Relaxed crystal structures

Ni2VO4 (Fd-3m), relaxed in r2SCAN:
{"group": "Fd-3m", "origin": 2, "cell": {"a": 8.242}, "sites": [["V", "8a", 0.125, 0.125, 0.125], ["Ni", "16d", 0.5, 0.5, 0.5], ["O", "32e", 0.2507, 0.2507, 0.2507]]}
